Relaxed structures: SrGeO3/La0.5Bi0.5AlO3 on La0.5Bi0.5AlO3(001)

Each layer is strained to the substrate's lattice, and an alloy is one ordered cell. In a superlattice, the layers' middles were held while the interfaces relaxed.

Bulk SrGeO3, strained in its (001) plane, started from a⁻a⁻c⁻ tilts (SrGeO3), relaxed in r2SCAN:
{"group": "C2/c", "cell": {"a": 9.323, "b": 5.356, "c": 5.356, "beta": 125.06}, "sites": [["Ge", "4d", 0.25, 0.25, 0.5], ["O", "4e", 0, 0.2504, 0.25], ["O", "8f", 0.2497, 0.0058, 0.2439], ["Sr", "4e", 0, 0.2501, 0.75]]}

Bulk La0.5Bi0.5AlO3, strained in its (001) plane, started from a⁻a⁻c⁻ tilts (La0.5Bi0.5AlO3), relaxed in r2SCAN:
{"group": "P2/c", "cell": {"a": 5.356, "b": 5.356, "c": 7.592, "beta": 90.33}, "sites": [["Al", "2a", 0, 0, 0], ["Al", "2b", 0.5, 0.5, 0], ["Bi", "2f", 0.5, 0.0206, 0.25], ["La", "2e", 0, 0.4971, 0.75], ["O", "2e", 0, 0.0272, 0.25], ["O", "2f", 0.5, 0.4593, 0.25], ["O", "4g", 0.2166, 0.2844, 0.5123], ["O", "4g", 0.284, 0.2165, 0.9863]]}

A superlattice of the two layers (11 Al, 6 Bi, 13 Ge, 5 La, 72 O and 13 Sr atoms), relaxed in r2SCAN:
120
Lattice="5.356 0 0 0 5.356 0 0 0 45.639" pbc="T T T"
O 4.034 1.384 0.132
O 3.965 4.05 0.121
O 0.146 0.123 1.887
Bi 0.082 2.442 1.89
O 2.47 2.657 1.899
La 2.691 5.298 1.876
O 4.154 3.883 3.649
O 3.878 1.202 3.658
Al 2.699 2.687 3.804
Al 5.341 5.351 3.783
O 1.207 1.478 3.924
O 1.482 4.162 3.912
La 2.64 0.088 5.685
O 2.95 2.692 5.689
Bi 5.295 2.897 5.678
O 5.144 5.24 5.683
O 1.246 1.432 7.392
O 1.436 4.117 7.407
Al 0 0 7.58
Al 2.678 2.678 7.58
O 3.92 1.239 7.752
O 4.11 3.924 7.768
O 0.234 0.117 9.475
Bi 0.036 2.467 9.475
O 2.39 2.665 9.475
La 2.708 5.274 9.475
O 3.92 1.239 11.197
O 4.11 3.924 11.182
Al 0 0 11.37
Al 2.678 2.678 11.37
O 1.436 4.117 11.542
O 1.246 1.432 11.557
La 2.648 0.082 13.265
O 2.966 2.691 13.265
Bi 5.32 2.889 13.265
O 5.122 5.239 13.265
O 1.204 1.472 15.001
O 1.461 4.148 15.003
Al 2.695 2.682 15.158
Al 5.342 5.351 15.158
O 3.876 1.201 15.312
O 4.134 3.899 15.326
O 0.194 0.115 17.048
Bi 0.097 2.455 17.042
O 2.426 2.677 17.049
La 2.713 5.272 17.082
O 3.931 1.262 18.816
O 4.101 3.927 18.859
Al 0.005 0.025 18.951
Al 2.656 2.663 18.956
O 1.226 1.443 19.051
O 1.379 4.076 19.07
Bi 5.291 2.917 20.684
Sr 2.65 0.054 20.854
O 2.877 2.693 20.878
O 5.221 5.239 20.882
O 1.292 1.378 22.654
O 1.379 4.043 22.661
Ge 5.345 0.022 22.765
Ge 2.688 2.672 22.75
O 4.079 3.953 22.84
O 3.958 1.27 22.851
Sr 0.001 2.67 24.657
O 2.592 2.673 24.661
Sr 2.681 5.342 24.675
O 0.094 5.352 24.663
O 4.029 1.344 26.525
O 4.009 4.023 26.525
O 1.353 1.322 26.612
Ge 2.673 2.672 26.567
O 1.329 4.001 26.612
Ge 0.008 5.352 26.57
Sr 0 2.675 28.476
O 2.713 2.676 28.474
Sr 2.68 5.353 28.478
O 5.323 5.354 28.475
Ge 0 0 30.381
O 1.34 1.338 30.374
O 4.018 1.34 30.388
Ge 2.678 2.678 30.381
O 1.338 4.016 30.374
O 4.016 4.018 30.388
O 0.01 0 32.288
Sr 2.679 0 32.288
Sr -0.001 2.678 32.288
O 2.668 2.678 32.288
Ge 0 0 34.195
O 1.34 1.338 34.203
O 4.018 1.34 34.188
Ge 2.678 2.678 34.195
O 1.338 4.016 34.203
O 4.016 4.018 34.188
Sr 2.677 0 36.103
O 5.346 0 36.103
Sr 0.001 2.678 36.103
O 2.688 2.678 36.103
O 1.338 1.338 37.99
O 4.016 1.336 38.027
Ge 2.675 2.677 38.006
O 1.339 4.016 37.988
O 4.018 4.015 38.026
Ge 0.003 5.354 38.011
Sr 0 2.675 39.911
O 2.636 2.677 39.906
O 0.041 5.351 39.92
Sr 2.678 5.353 39.91
O 4.01 1.335 41.775
Ge 2.684 2.673 41.806
O 4.016 4.006 41.778
Ge 5.348 5.351 41.838
O 1.34 1.342 41.861
O 1.347 4.012 41.865
Sr 0.009 2.666 43.715
O 2.764 2.67 43.721
Sr 2.672 5.349 43.697
O 5.282 5.353 43.71
O 1.369 1.328 45.607
Ge 2.672 2.683 45.605
O 1.328 3.989 45.605
Al 0.013 5.318 45.587
